Relaxed structures from a DFT study of an O dangling bond (backed by one Si) near the interface of SiO2 on Si0.75Ge0.25(110) strained to Si

They can include metastable forms and reference structures, such as a clean host or a free molecule. Learned potentials proposed many of the starting structures, and made any amorphous part.

A periodic cell (Ge24H5O73Si128, net moment 1 μB), relaxed in r2SCAN:
230
Lattice="10.8886 0 0 0 11.5491 0 -0.1192 0.8476 31.2664" pbc="T T T"
Si 1.485 4.193 0.436
Si 1.538 0.408 0.636
Si 7.955 2.189 0.649
Si 8.002 6.142 0.628
Si 1.482 7.976 0.622
Si 2.866 6.084 0.714
Si 2.753 9.948 0.694
Si 2.903 2.32 0.766
Si 6.728 4.189 0.831
Si 6.721 8.089 0.839
Si 8.07 10.003 0.784
Si 6.607 0.28 0.855
Si 0.029 4.162 2.399
Si 0.032 0.342 2.512
Si 9.512 2.242 2.463
Si 9.513 6.077 2.466
Ge 0.041 7.997 2.558
Si 9.546 9.974 2.602
Si 4.026 6.102 2.744
Si 3.99 9.956 2.695
Si 5.337 0.301 2.79
Si 4.044 2.259 2.787
Ge 5.429 4.178 2.799
Ge 5.405 8.039 2.796
Si 1.248 0.306 4.547
Si 8.171 2.225 4.461
Si 1.282 4.197 4.453
Si 8.216 6.078 4.488
Si 6.785 0.329 4.613
Ge 2.621 2.234 4.649
Si 2.671 6.074 4.625
Si 1.299 7.981 4.609
Ge 2.657 9.926 4.643
Ge 8.196 9.937 4.59
Si 6.864 4.171 4.66
Si 6.829 7.985 4.673
Si 10.86 0.26 6.513
Ge 9.468 2.194 6.477
Ge -0.011 4.165 6.473
Si 4.081 6.064 6.522
Si 9.501 6.113 6.462
Si 5.466 0.274 6.56
Ge 4.078 2.232 6.593
Si 5.478 4.162 6.557
Si -0.02 7.998 6.553
Si 5.442 7.987 6.575
Si 4.086 9.921 6.57
Si 9.511 9.914 6.577
Ge 8.133 6.063 8.421
Ge 1.344 0.278 8.478
Si 6.792 0.275 8.491
Si 2.708 2.224 8.535
Si 8.134 2.192 8.47
Si 1.334 4.117 8.469
Si 6.777 4.111 8.495
Ge 2.722 6.053 8.489
Si 1.337 8.006 8.484
Si 6.751 8.014 8.53
Si 2.743 9.878 8.508
Si 8.152 9.901 8.501
Si 9.49 2.182 10.397
Si -0.007 4.075 10.403
Si 4.075 6.08 10.449
Ge 9.544 6.057 10.398
Si 0.022 8.008 10.441
Si 9.512 9.893 10.422
Si -0.031 11.808 10.447
Ge 5.412 11.804 10.45
Si 4.012 2.196 10.473
Ge 5.423 4.113 10.465
Si 5.434 7.975 10.487
Si 4.035 9.859 10.478
Si 8.137 2.169 12.328
Si 1.32 4.082 12.348
Si 2.682 2.162 12.404
Si 6.782 4.077 12.422
Ge 2.683 6.039 12.378
Ge 8.139 6.032 12.383
Si 1.31 8 12.418
Si 6.742 7.973 12.447
Si 2.71 9.876 12.431
Ge 8.165 9.874 12.398
Si 1.342 11.784 12.37
Si 6.777 11.815 12.407
Si 4.059 2.135 14.314
Ge 9.522 2.183 14.259
Si 5.427 4.035 14.343
Si 0.01 4.117 14.291
Si 9.532 6.037 14.303
Si 5.42 11.784 14.328
Ge 4.097 6.03 14.367
Si -0.017 7.948 14.369
Si 5.422 7.996 14.409
Si 9.482 9.827 14.392
Si 4.027 9.886 14.405
Ge 0.017 11.742 14.363
Si 1.46 4.053 16.142
Ge 8.069 6.016 16.178
Si 2.782 2.121 16.273
Ge 8.199 2.133 16.272
Si 6.751 4.042 16.27
Si 2.728 5.987 16.31
Si 8.072 9.843 16.279
Si 6.755 11.772 16.256
Ge 1.315 7.932 16.386
Si 6.663 7.965 16.414
Si 2.721 9.886 16.405
Si 1.352 11.806 16.351
Si 0.166 4.12 18.037
Si 9.518 5.887 18.019
Si 4.123 2.127 18.223
Si 9.654 2.255 18.183
Si 5.458 4.049 18.243
Si 9.418 9.884 18.183
Si 5.48 11.752 18.232
Si 4.023 5.9 18.269
Si 10.687 7.895 18.278
Si -0.045 11.735 18.272
Si 5.253 7.884 18.416
Si 4.01 9.94 18.425
O 8.561 5.464 19.289
H 3.197 2.12 19.395
O 8.627 2.71 19.385
O 1.011 4.242 19.449
O 6.517 11.729 19.508
O 6.386 4.043 19.607
O 8.539 10.018 19.57
O 0.831 11.466 19.631
O 3.148 5.76 19.652
O 6.075 7.635 19.829
O 3.14 10.267 19.792
Si 7.97 4.095 19.931
Si 1.897 5.141 20.472
Si 7.463 10.825 20.468
Si 0.324 7.789 20.57
Si 1.76 10.564 20.615
O 1.046 6.4 21.029
O 1.141 9.121 20.992
H 9.887 7.837 21.208
O 6.61 9.72 21.271
Si 6.083 8.191 21.354
O 8.337 4.159 21.463
O 8.175 11.828 21.511
O 2.362 4.17 21.665
O 4.612 8.235 22.027
O 1.866 11.393 21.976
O 6.975 7.232 22.308
O 4.842 3.804 22.476
O 6.665 2.022 22.832
Si 3.276 3.466 22.792
O 3.085 1.852 22.907
Si 7.715 0.817 22.976
Si 8.672 4.638 22.954
O 9.146 6.187 23.048
Si 1.905 0.788 23.295
Si 6.043 3.356 23.486
O 9.875 3.732 23.494
Si 8.069 7.31 23.528
O 0.612 1.717 23.586
O 7.249 4.413 23.714
Si 4.456 8.312 23.65
O 8.384 8.908 23.658
O 6.954 11.183 23.727
O 8.981 1.264 23.847
O 3.203 9.225 24.025
Si 10.149 2.312 24.212
O 4.247 6.813 24.228
O 2.939 4.036 24.272
O 5.809 8.957 24.287
Si 7.209 9.759 24.417
O 2.032 11.399 24.6
O 5.342 3.126 24.933
O 7.734 6.881 25.063
Si 2.259 9.886 25.186
Si 3.95 3.732 25.517
O 1.001 8.975 25.515
Si 3.682 6.59 25.746
O 10.128 2.572 25.812
O 2.101 6.764 25.798
O 10.195 7.266 25.981
O 7.602 10.05 25.956
O 8.999 4.925 26.277
O 4.179 5.136 26.274
Si 8.803 6.536 26.257
O 3.312 2.623 26.481
Si 0.831 7.516 26.55
H 6.242 12.149 26.498
O 4.401 7.722 26.645
O 3.132 10.065 26.566
Si 9.484 3.538 26.949
Si 6.716 10.876 27.046
Si 4.152 9.133 27.38
O 5.525 9.931 27.525
O 8.175 2.85 27.649
O 8.146 7.087 27.638
O 0.725 6.075 27.698
O 1.377 1.469 27.839
Si 2.64 2.462 27.927
O 1.08 8.431 27.915
O 10.506 3.773 28.175
O 7.551 11.139 28.402
O 2.197 3.906 28.509
Si 0.812 4.801 28.604
O 9.912 12.188 28.6
O 9.714 9.573 28.703
O 3.697 1.692 28.901
O 3.789 8.741 28.923
Si 7.524 3.399 29.015
O 7.521 4.999 29.029
Si 7.495 6.598 29.011
Si 0.396 9.295 29.036
Si 0.581 12.256 29.001
O 5.977 2.947 29.114
Si 8.975 10.961 29.078
O 5.963 7.115 29.159
O 1.139 10.745 29.189
Si 4.808 2.214 29.932
Si 4.795 7.948 29.901
O 0.643 5.08 30.235
O 8.347 2.903 30.344
O 8.37 7.091 30.311
O 0.69 1.454 30.443
O 0.472 8.634 30.529
O 8.852 11.007 30.696
O 5.48 1.02 30.806
O 3.888 6.938 30.792
H 3.606 10.814 30.846
O 5.525 9.031 30.868
O 4.037 3.214 30.956
H 5.638 5.064 30.986

A periodic cell (Ge24H5O73Si128, charge -1), relaxed in HSE06:
230
Lattice="10.8886 0 0 0 11.5491 0 -0.1192 0.8476 31.2664" pbc="T T T"
Si 1.494 4.194 0.456
Si 7.997 6.146 0.648
Si 1.492 7.978 0.65
Si 1.54 0.405 0.676
Si 7.952 2.202 0.681
Si 2.867 6.092 0.726
Si 2.754 9.953 0.734
Si 2.898 2.321 0.793
Si 8.058 10.003 0.805
Si 6.611 0.285 0.873
Si 6.726 4.193 0.859
Si 6.721 8.085 0.864
Si 0.027 4.171 2.413
Si 0.023 0.35 2.536
Si 9.514 2.246 2.486
Si 9.512 6.075 2.48
Ge 0.034 8.003 2.573
Si 9.546 9.976 2.614
Si 3.998 9.957 2.724
Si 5.337 0.308 2.804
Si 4.051 2.255 2.804
Ge 5.424 4.185 2.825
Si 4.027 6.098 2.756
Ge 5.399 8.043 2.815
Si 8.169 2.232 4.479
Si 1.283 4.199 4.466
Si 8.215 6.084 4.502
Si 1.245 0.305 4.566
Si 6.788 0.331 4.624
Si 2.666 6.081 4.633
Si 1.301 7.98 4.623
Ge 8.192 9.944 4.6
Ge 2.614 2.242 4.657
Si 6.871 4.171 4.676
Si 6.835 7.981 4.685
Ge 2.65 9.936 4.66
Si 10.854 0.267 6.524
Ge 9.47 2.192 6.49
Ge -0.015 4.175 6.481
Si 4.086 6.064 6.522
Si 9.503 6.114 6.469
Si 5.465 0.28 6.566
Ge 4.082 2.232 6.598
Si 5.478 4.168 6.564
Si -0.023 8.006 6.558
Si 5.44 7.992 6.579
Si 4.092 9.919 6.577
Si 9.514 9.913 6.584
Ge 8.126 6.072 8.421
Ge 1.35 0.275 8.48
Si 6.795 0.274 8.493
Si 2.706 2.231 8.537
Si 8.128 2.199 8.473
Si 1.337 4.114 8.472
Si 6.777 4.11 8.499
Ge 2.72 6.059 8.487
Si 1.341 8.008 8.481
Si 6.75 8.015 8.532
Si 2.745 9.881 8.51
Si 8.148 9.906 8.5
Si 9.49 2.181 10.394
Si -0.008 4.078 10.399
Si 4.078 6.082 10.444
Ge 9.549 6.058 10.392
Si 0.023 8.017 10.433
Si 9.515 9.893 10.414
Si -0.034 11.813 10.441
Ge 5.407 11.809 10.445
Si 4.011 2.196 10.47
Ge 5.417 4.119 10.462
Si 5.432 7.981 10.485
Si 4.038 9.854 10.477
Si 8.135 2.173 12.318
Si 1.32 4.081 12.34
Si 2.676 2.165 12.394
Si 6.785 4.074 12.412
Ge 2.677 6.046 12.368
Ge 8.139 6.036 12.375
Si 1.309 8.004 12.408
Si 6.742 7.972 12.441
Si 2.709 9.881 12.421
Ge 8.165 9.877 12.388
Si 1.344 11.782 12.358
Si 6.779 11.815 12.399
Ge 9.527 2.182 14.244
Si 4.059 2.134 14.295
Si 5.424 4.036 14.324
Si 0.011 4.123 14.281
Si 9.536 6.038 14.293
Ge 0.017 11.741 14.347
Si 5.419 11.787 14.315
Ge 4.098 6.032 14.354
Si -0.018 7.951 14.357
Si 5.421 8.002 14.399
Si 9.481 9.824 14.381
Si 4.028 9.888 14.392
Si 1.466 4.053 16.126
Si 6.754 4.04 16.241
Ge 8.066 6.021 16.164
Si 6.755 11.77 16.241
Si 2.785 2.121 16.251
Ge 8.199 2.135 16.254
Si 2.729 5.988 16.297
Si 8.068 9.844 16.264
Si 1.357 11.806 16.331
Ge 1.313 7.932 16.372
Si 6.659 7.968 16.405
Si 2.719 9.888 16.387
Si 0.172 4.122 18.017
Si 9.518 5.883 18.001
Si 4.131 2.126 18.193
Si 9.662 2.257 18.158
Si 5.467 4.045 18.206
Si 4.029 5.891 18.249
Si 9.416 9.892 18.164
Si -0.041 11.739 18.245
Si 5.477 11.748 18.211
Si 10.675 7.897 18.259
Si 5.243 7.885 18.404
Si 4.002 9.943 18.405
O 8.58 5.453 19.282
H 3.212 2.128 19.367
O 8.651 2.706 19.375
O 1.01 4.244 19.434
O 6.499 11.715 19.499
O 6.402 4.031 19.564
O 3.167 5.727 19.637
O 8.545 10.042 19.554
O 0.829 11.477 19.609
O 6.054 7.638 19.824
O 3.136 10.283 19.773
Si 7.978 4.084 19.906
Si 1.904 5.135 20.451
Si 0.333 7.789 20.543
Si 7.457 10.826 20.452
Si 1.753 10.574 20.589
O 1.073 6.41 20.995
O 1.142 9.128 20.955
H 9.912 7.825 21.212
Si 6.082 8.189 21.346
O 6.624 9.709 21.256
O 8.311 4.145 21.447
O 8.154 11.83 21.504
O 2.349 4.171 21.658
O 4.618 8.242 22.031
O 1.837 11.392 21.959
O 6.969 7.23 22.304
O 4.818 3.772 22.47
O 6.642 2 22.845
Si 3.25 3.456 22.786
O 3.039 1.847 22.902
Si 8.641 4.618 22.936
Si 7.696 0.8 22.973
O 9.123 6.163 23.034
Si 1.87 0.774 23.286
Si 6.016 3.337 23.481
O 9.835 3.706 23.485
Si 8.063 7.295 23.524
O 0.576 1.695 23.594
O 8.386 8.889 23.649
O 7.218 4.4 23.692
Si 4.458 8.313 23.651
O 6.943 11.156 23.712
O 8.954 1.244 23.853
O 3.214 9.233 24.027
Si 10.116 2.296 24.218
O 4.23 6.819 24.228
O 2.926 4.03 24.265
O 5.82 8.934 24.287
Si 7.214 9.741 24.409
O 2.007 11.379 24.583
O 5.319 3.117 24.928
O 7.749 6.874 25.064
Si 2.254 9.875 25.183
Si 3.933 3.731 25.512
O 1.007 8.954 25.512
Si 3.678 6.594 25.748
O 10.094 2.572 25.812
O 2.098 6.751 25.815
O 7.621 10.045 25.937
O 10.199 7.257 26.007
O 8.991 4.925 26.287
O 4.178 5.137 26.256
Si 8.802 6.535 26.272
O 3.289 2.633 26.482
H 6.32 12.172 26.491
Si 0.835 7.508 26.574
O 4.395 7.727 26.642
O 3.125 10.062 26.559
Si 9.479 3.544 26.962
Si 6.749 10.879 27.029
Si 4.161 9.145 27.369
O 5.522 9.965 27.464
O 8.138 7.082 27.648
O 8.183 2.861 27.683
O 0.737 6.091 27.727
O 1.383 1.476 27.879
Si 2.643 2.472 27.941
O 1.091 8.444 27.919
O 10.521 3.789 28.163
O 7.577 11.1 28.391
O 2.204 3.919 28.507
Si 0.822 4.81 28.622
O 9.923 12.174 28.635
O 9.738 9.566 28.724
O 3.721 1.715 28.895
O 3.827 8.768 28.916
Si 7.528 3.412 29.049
O 7.514 5.007 29.038
Si 7.494 6.604 29.03
Si 0.59 12.252 29.036
O 5.985 2.957 29.144
Si 0.419 9.297 29.055
Si 8.986 10.943 29.1
O 5.966 7.127 29.17
O 1.157 10.746 29.199
Si 4.801 7.962 29.915
Si 4.811 2.225 29.954
O 0.657 5.071 30.249
O 8.367 7.085 30.328
O 8.351 2.928 30.374
O 0.696 1.439 30.477
O 0.502 8.641 30.542
O 8.829 10.984 30.707
O 5.482 1.033 30.824
O 3.874 6.961 30.787
O 5.53 9.033 30.886
H 3.604 10.816 30.884
O 4.021 3.209 30.968
H 5.633 5.071 31.015

A periodic cell (Ge24H5O73Si128, net moment 1 μB), relaxed in HSE06:
230
Lattice="10.8886 0 0 0 11.5491 0 -0.1192 0.8476 31.2664" pbc="T T T"
Si 1.505 0.322 0.646
Si 1.51 4.092 0.556
Si 7.97 6.078 0.64
Si 7.938 2.163 0.659
Si 2.861 6.035 0.693
Si 1.469 7.901 0.659
Si 2.732 9.88 0.727
Si 2.905 2.205 0.792
Si 8.066 9.941 0.815
Si 6.628 0.222 0.871
Si 6.689 4.136 0.853
Si 6.715 8.033 0.855
Si 0.005 0.304 2.519
Si 9.498 2.202 2.474
Si 0.018 4.121 2.462
Si 9.496 6.023 2.472
Ge 0.015 7.951 2.575
Si 9.54 9.927 2.623
Si 4.028 6.048 2.724
Si 3.991 9.906 2.712
Si 5.346 0.249 2.798
Si 4.052 2.184 2.802
Ge 5.407 4.127 2.826
Ge 5.395 7.995 2.806
Si 1.236 0.27 4.55
Si 8.161 2.194 4.474
Si 1.284 4.163 4.492
Si 8.204 6.044 4.498
Si 6.786 0.29 4.625
Si 2.667 6.048 4.61
Si 1.298 7.943 4.615
Ge 2.643 9.902 4.648
Ge 8.186 9.905 4.605
Ge 2.61 2.201 4.652
Si 6.862 4.131 4.671
Si 6.828 7.944 4.68
Si 10.85 0.244 6.513
Ge 9.466 2.169 6.484
Ge -0.021 4.152 6.496
Si 4.082 6.043 6.506
Si 9.498 6.091 6.466
Si 5.459 0.257 6.564
Ge 4.078 2.209 6.594
Si 5.471 4.146 6.559
Si 5.434 7.971 6.574
Si 10.862 7.981 6.552
Si 4.085 9.899 6.569
Si 9.512 9.889 6.583
Ge 8.122 6.064 8.421
Ge 1.346 0.267 8.471
Si 6.792 0.266 8.49
Si 2.701 2.223 8.532
Si 8.123 2.19 8.468
Si 1.335 4.107 8.48
Si 6.774 4.102 8.493
Ge 2.717 6.052 8.472
Si 1.338 7.999 8.475
Si 6.747 8.009 8.525
Si 2.74 9.873 8.502
Si 8.145 9.899 8.496
Si 9.488 2.188 10.389
Si -0.012 4.085 10.405
Si 4.077 6.089 10.427
Ge 9.546 6.064 10.393
Si 0.018 8.024 10.427
Si 9.513 9.902 10.409
Si -0.036 11.821 10.434
Ge 5.404 11.816 10.442
Si 4.009 2.203 10.464
Ge 5.415 4.126 10.456
Si 5.43 7.989 10.478
Si 4.035 9.861 10.468
Si 8.133 2.194 12.314
Si 1.319 4.103 12.345
Ge 2.674 6.069 12.348
Si 1.344 11.805 12.35
Si 2.675 2.188 12.388
Si 6.783 4.095 12.407
Ge 8.135 6.056 12.379
Si 1.306 8.026 12.401
Si 6.743 7.995 12.432
Si 2.707 9.902 12.412
Ge 8.162 9.901 12.381
Si 6.776 11.838 12.397
Ge 9.523 2.22 14.242
Si 4.056 2.173 14.291
Si 5.422 4.073 14.319
Si 0.011 4.157 14.288
Ge 4.1 6.071 14.326
Si 9.533 6.068 14.299
Si -0.027 7.984 14.347
Ge 0.017 11.781 14.338
Si 5.417 11.828 14.314
Si 5.426 8.039 14.39
Si 4.031 9.923 14.381
Si 9.485 9.865 14.37
Si 1.462 4.102 16.142
Si 2.78 2.171 16.247
Si 6.741 4.093 16.247
Ge 8.075 6.06 16.183
Si 6.755 11.829 16.242
Ge 8.201 2.196 16.259
Si 2.728 6.039 16.26
Si 8.076 9.912 16.253
Si 1.358 11.852 16.322
Ge 1.304 7.976 16.358
Si 6.688 8.024 16.385
Si 2.711 9.927 16.366
Si 9.516 5.941 18.038
Si 0.192 4.201 18.056
Si 4.118 2.182 18.192
Si 9.671 2.333 18.164
Si 5.448 4.107 18.213
Si 4.038 5.986 18.196
Si 10.653 7.979 18.241
Si 9.41 9.981 18.16
Si -0.03 11.82 18.242
Si 5.454 11.8 18.198
Si 5.281 7.949 18.364
Si 4.001 9.981 18.368
O 8.601 5.5 19.34
H 3.197 2.176 19.366
O 8.644 2.755 19.38
O 1.043 4.345 19.474
O 6.434 11.738 19.519
O 6.394 4.097 19.567
O 3.115 5.966 19.555
O 8.535 10.133 19.552
O 0.857 11.598 19.61
O 3.127 10.294 19.742
O 6.083 7.686 19.798
Si 7.968 4.127 19.919
Si 1.91 5.341 20.417
Si 0.278 7.931 20.519
Si 7.426 10.876 20.453
Si 1.77 10.659 20.561
O 1.02 6.56 20.984
O 1.081 9.262 20.97
H 9.853 7.965 21.183
Si 6.115 8.205 21.323
O 6.653 9.727 21.285
O 8.261 4.135 21.48
O 8.073 11.909 21.51
O 2.486 4.519 21.67
O 1.948 11.466 21.941
O 4.642 8.241 22.01
O 6.996 7.234 22.291
O 3.067 2.111 22.574
O 4.935 3.976 22.566
Si 3.342 3.696 22.732
Si 8.709 4.612 22.934
Si 7.685 0.837 23.004
O 6.595 2.018 23.005
O 9.179 6.165 23.003
Si 2.051 0.994 23.132
O 9.942 3.721 23.447
Si 8.112 7.291 23.485
O 0.672 1.686 23.614
Si 6.072 3.421 23.591
Si 4.471 8.351 23.615
O 8.423 8.882 23.649
O 9.011 1.278 23.786
O 7.348 4.39 23.803
O 7.002 11.165 23.773
O 3.255 9.329 23.993
Si 10.186 2.299 24.176
O 4.106 6.888 24.216
O 2.927 4.054 24.264
O 5.845 8.916 24.264
Si 7.246 9.721 24.411
O 2.631 11.801 24.46
O 0.816 10.056 24.911
O 5.333 3.275 25.033
O 7.84 6.862 25.044
Si 2.448 10.29 25
Si 3.89 3.805 25.551
Si 3.604 6.705 25.748
O 10.118 2.545 25.782
O 2.008 6.971 25.858
O 7.616 9.955 25.963
O 10.287 7.12 26.154
O 9.03 4.874 26.331
O 4.002 5.238 26.296
Si 8.803 6.474 26.289
O 3.259 2.693 26.518
O 2.92 10.038 26.523
H 6.645 12.266 26.485
O 4.378 7.836 26.59
Si 0.808 7.055 26.934
Si 9.466 3.45 26.956
Si 6.789 10.904 26.997
O 5.351 10.244 27.221
Si 4.108 9.257 27.305
O 8.12 7.035 27.639
O 8.155 2.796 27.657
O 1.397 1.32 27.819
O 0.922 5.806 27.929
O 1.007 8.344 27.874
Si 2.666 2.301 27.955
O 10.502 3.63 28.187
O 7.512 10.919 28.438
O 9.895 12.047 28.581
O 2.192 3.651 28.713
O 9.696 9.45 28.742
O 3.768 1.517 28.844
Si 0.815 4.489 28.826
O 3.869 8.868 28.858
Si 7.48 3.357 29.019
O 7.407 4.952 28.951
Si 7.432 6.549 29.007
Si 0.566 12.134 28.988
O 5.956 2.852 29.109
O 5.922 7.128 29.105
Si 0.372 9.2 29.066
O 1.133 10.627 29.149
Si 8.951 10.838 29.11
Si 4.814 2.083 29.935
Si 4.773 7.975 29.869
O 8.327 2.919 30.34
O 8.319 6.989 30.304
O 0.689 1.336 30.417
O 0.566 4.859 30.381
O 0.507 8.519 30.522
O 3.787 6.977 30.676
O 8.847 10.925 30.713
O 5.516 0.922 30.808
O 3.997 3.061 30.929
O 5.52 8.99 30.875
H 3.565 10.749 30.862
H 5.593 5.022 31.006

A periodic cell (Ge24H5O73Si128, charge +1), relaxed in HSE06:
230
Lattice="10.8886 0 0 0 11.5491 0 -0.1192 0.8476 31.2664" pbc="T T T"
Si 1.503 4.091 0.525
Si 1.513 0.325 0.613
Si 7.94 2.159 0.64
Si 7.968 6.083 0.616
Si 1.47 7.903 0.615
Si 2.862 6.026 0.673
Si 2.738 9.877 0.696
Si 2.911 2.209 0.773
Si 6.692 4.139 0.833
Si 6.702 8.041 0.821
Si 8.067 9.944 0.778
Si 6.621 0.226 0.857
Si 0.02 4.116 2.439
Si 0.012 0.296 2.494
Si 9.498 2.203 2.457
Si 9.493 6.029 2.453
Ge 0.023 7.948 2.546
Si 9.535 9.928 2.597
Si 4.022 6.055 2.711
Si 3.982 9.91 2.69
Si 5.345 0.244 2.79
Si 4.048 2.192 2.79
Ge 5.415 4.124 2.808
Ge 5.401 7.991 2.789
Si 1.231 0.274 4.529
Si 8.163 2.187 4.452
Si 1.279 4.17 4.47
Si 8.209 6.04 4.479
Si 6.781 0.293 4.615
Ge 2.613 2.193 4.644
Si 2.671 6.044 4.598
Si 1.291 7.947 4.594
Ge 2.65 9.892 4.637
Ge 8.193 9.898 4.586
Si 6.86 4.138 4.662
Si 6.823 7.95 4.67
Si 10.856 0.231 6.501
Ge 9.461 2.174 6.468
Ge -0.015 4.141 6.481
Si 4.076 6.048 6.5
Si 9.494 6.098 6.452
Si -0.02 7.973 6.541
Si 5.463 0.249 6.558
Ge 4.073 2.213 6.587
Si 5.473 4.141 6.551
Si 5.439 7.964 6.57
Si 4.079 9.903 6.565
Si 9.507 9.892 6.572
Ge 8.131 6.054 8.412
Ge 1.338 0.274 8.467
Si 6.788 0.27 8.487
Si 2.706 2.214 8.53
Si 8.132 2.181 8.462
Si 1.329 4.114 8.474
Si 6.772 4.106 8.488
Ge 2.721 6.045 8.469
Si 1.33 8.004 8.475
Si 6.745 8.014 8.525
Si 2.741 9.866 8.501
Si 8.152 9.891 8.494
Si 9.485 2.191 10.389
Si -0.008 4.076 10.405
Si 4.073 6.094 10.43
Ge 9.54 6.068 10.397
Si 0.022 8.015 10.433
Si 9.507 9.905 10.415
Si -0.032 11.812 10.44
Ge 5.41 11.806 10.446
Si 4.005 2.207 10.468
Ge 5.422 4.116 10.458
Si 5.435 7.981 10.481
Si 4.026 9.868 10.473
Si 8.136 2.188 12.317
Si 1.317 4.106 12.348
Si 2.681 2.18 12.398
Si 6.778 4.1 12.418
Ge 8.137 6.05 12.382
Ge 2.682 6.06 12.355
Si 1.305 8.027 12.412
Si 6.738 8 12.443
Si 2.71 9.894 12.427
Ge 8.164 9.895 12.391
Si 1.339 11.809 12.36
Si 6.77 11.843 12.407
Ge 9.517 2.225 14.249
Si 4.052 2.174 14.306
Si 5.425 4.065 14.336
Si 0.014 4.152 14.294
Ge 4.098 6.072 14.34
Si 9.529 6.071 14.308
Si 5.418 11.82 14.328
Si -0.02 7.977 14.36
Si 5.431 8.032 14.406
Si 4.027 9.922 14.398
Si 9.483 9.867 14.384
Ge 0.019 11.777 14.354
Si 1.458 4.102 16.151
Ge 8.073 6.056 16.189
Si 2.783 2.167 16.266
Ge 8.204 2.19 16.269
Si 6.737 4.094 16.268
Si 2.728 6.034 16.272
Si 8.079 9.903 16.266
Si 6.756 11.828 16.251
Si 1.354 11.853 16.339
Ge 1.297 7.978 16.382
Si 6.683 8.025 16.408
Si 2.711 9.924 16.383
Si 9.516 5.943 18.047
Si 0.19 4.196 18.073
Si 4.12 2.179 18.214
Si 9.671 2.327 18.18
Si 5.446 4.107 18.246
Si 4.032 5.988 18.217
Si 9.411 9.97 18.18
Si 5.463 11.797 18.214
Si 10.658 7.97 18.271
Si -0.031 11.809 18.268
Si 5.275 7.949 18.397
Si 4 9.986 18.392
O 8.579 5.5 19.32
H 3.187 2.161 19.376
O 8.618 2.757 19.36
O 1.047 4.34 19.474
O 6.46 11.739 19.508
O 6.39 4.102 19.592
O 3.09 5.974 19.55
O 8.525 10.11 19.551
O 0.866 11.586 19.612
O 3.132 10.311 19.747
O 6.066 7.688 19.817
Si 7.969 4.13 19.94
Si 1.91 5.328 20.442
Si 7.431 10.87 20.47
Si 0.283 7.927 20.567
Si 1.781 10.667 20.598
O 1.006 6.539 20.997
O 1.105 9.252 20.958
H 9.847 7.976 21.201
O 6.635 9.732 21.278
Si 6.089 8.211 21.358
O 8.326 4.139 21.477
O 8.1 11.905 21.499
O 2.506 4.495 21.661
O 1.953 11.482 21.948
O 4.615 8.26 22.017
O 6.988 7.232 22.288
O 4.952 3.968 22.548
O 3.096 2.091 22.577
Si 3.362 3.668 22.736
Si 8.739 4.62 22.949
Si 7.72 0.846 23.001
O 6.631 2.028 22.966
O 9.178 6.183 23.002
Si 2.096 0.967 23.194
O 9.973 3.74 23.468
Si 8.1 7.298 23.493
O 0.724 1.719 23.626
Si 6.091 3.416 23.572
Si 4.422 8.392 23.634
O 8.399 8.885 23.653
O 9.047 1.301 23.758
O 7.363 4.393 23.783
O 7.031 11.184 23.771
O 3.207 9.325 24.022
Si 10.23 2.301 24.176
O 4.131 6.896 24.213
O 5.827 8.949 24.243
O 2.954 4.054 24.259
Si 7.231 9.736 24.415
O 2.71 11.782 24.477
O 5.361 3.263 25.016
O 7.822 6.854 25.044
O 0.757 9.995 24.977
Si 2.284 10.268 25.02
Si 3.926 3.812 25.539
Si 3.621 6.705 25.738
O 10.13 2.544 25.784
O 2.019 6.913 25.85
O 7.574 9.964 25.975
O 10.279 7.107 26.136
O 9.009 4.868 26.331
O 4.052 5.24 26.284
Si 8.801 6.471 26.274
O 3.298 2.71 26.523
O 2.94 10.083 26.535
H 6.522 12.243 26.486
O 4.367 7.832 26.607
Si 9.469 3.45 26.942
Si 0.81 7.074 26.891
Si 6.742 10.896 27.012
Si 4.065 9.26 27.304
O 5.37 10.173 27.367
O 8.122 7.031 27.633
O 8.159 2.793 27.655
O 1.409 1.339 27.807
Si 2.675 2.322 27.937
O 0.897 5.838 27.931
O 1.012 8.347 27.857
O 10.495 3.636 28.185
O 7.523 10.985 28.43
O 9.91 12.074 28.576
O 2.191 3.668 28.707
O 9.696 9.47 28.739
Si 0.811 4.509 28.794
O 3.757 1.536 28.858
O 3.805 8.824 28.867
Si 7.496 3.357 29.009
O 7.424 4.953 28.992
Si 7.436 6.551 28.992
Si 0.377 9.211 29.026
Si 0.583 12.143 28.959
O 5.972 2.855 29.128
O 5.924 7.117 29.116
Si 8.96 10.866 29.08
O 1.138 10.637 29.162
Si 4.754 7.964 29.84
Si 4.816 2.091 29.925
O 8.34 2.911 30.34
O 8.32 7.008 30.297
O 0.701 1.345 30.403
O 0.56 4.857 30.369
O 0.507 8.523 30.497
O 3.809 6.947 30.692
O 8.853 10.951 30.698
O 5.498 0.923 30.816
H 3.59 10.756 30.848
O 4.02 3.075 30.943
O 5.493 8.982 30.867
H 5.58 5.017 31.003
